Relaxed structures from a DFT study of a free-standing (101) film of 6 cation layers cut from polar orthorhombic (Pca21) ZrO2; polar axis c, with 1 × (OH⁻ added on the positive face and H⁺ added on the negative face) per 37 Å² cell

They can include metastable forms, forms that only their symmetry keeps from distorting, and reference structures, such as a clean host or a free molecule. Many lattices were held, and may come from another functional. Learned potentials proposed many of the starting structures, and made any amorphous part.

A film (2 H, 25 O and 12 Zr atoms), relaxed in r2SCAN+rVV10:
39
Lattice="5.0622 0 0 0 7.3253 0 0 0 25.4" pbc="T T F"
H 4.065 1.482 7.023
O 1.787 5.991 7.321
O 4.388 1.047 7.817
O 2.009 2.308 8.057
Zr 1.207 4.324 8.276
Zr 1.255 0.366 8.35
O 4.352 3.917 8.457
O 0.483 6.092 9.464
Zr 3.654 2.284 9.668
O 2.732 0.169 9.863
O 2.237 4.038 9.991
O 0.378 1.405 10.128
Zr 3.777 5.592 10.267
O 4.605 3.927 11.08
Zr 1.36 0.302 11.668
O 2.758 2.031 11.662
O 2.31 5.622 11.902
O 4.62 6.653 11.913
Zr 1.341 3.67 11.987
O 0.43 1.95 12.796
O 2.318 0.176 13.561
Zr 3.684 5.728 13.562
Zr 3.689 1.774 13.714
O 2.725 3.676 13.713
O 0.361 4.645 13.684
O 4.647 0.047 14.59
Zr 1.341 3.765 15.369
O 2.64 5.603 15.42
O 2.308 1.785 15.529
O 4.649 2.718 15.481
Zr 1.259 7.294 15.744
O 0.292 5.417 16.39
Zr 3.717 1.884 17.132
O 2.338 3.729 17.227
Zr 3.596 5.351 17.246
O 0.326 0.875 17.273
O 2.868 7.221 17.476
O 4.526 3.563 18.313
H 0.431 3.545 18.377

A film (2 H, 25 O and 12 Zr atoms), relaxed in r2SCAN+rVV10:
39
Lattice="5.0622 0 0 0 7.3253 0 0 0 26.3" pbc="T T F"
H 4.734 0.412 6.986
O 0.35 0.367 7.655
O 2.611 5.761 8.962
O 2.311 2.145 9.118
Zr 1.393 4.08 9.227
Zr 1.455 0.198 9.264
O 4.581 3.551 9.395
O 0.402 5.93 10.089
Zr 3.715 2.244 10.783
O 2.803 0.185 10.949
O 0.388 1.2 10.871
O 2.237 3.941 10.984
Zr 3.727 5.582 10.99
O 4.607 3.931 11.981
Zr 1.372 0.291 12.626
O 2.729 2.062 12.689
O 2.31 5.631 12.801
O 4.681 6.588 12.756
Zr 1.317 3.719 12.961
O 0.375 1.944 13.644
Zr 3.706 5.748 14.421
O 2.339 0.179 14.508
O 0.364 4.649 14.641
Zr 3.691 1.793 14.675
O 2.73 3.705 14.67
O 4.696 0.05 15.476
Zr 1.374 3.796 16.332
O 2.687 5.623 16.349
O 4.685 2.724 16.419
O 2.333 1.8 16.477
Zr 1.287 7.3 16.672
O 0.34 5.442 17.342
Zr 3.749 1.899 18.079
O 0.346 0.877 18.203
O 2.373 3.75 18.177
Zr 3.627 5.378 18.174
O 2.893 7.24 18.419
O 4.565 3.579 19.244
H 0.47 3.565 19.314
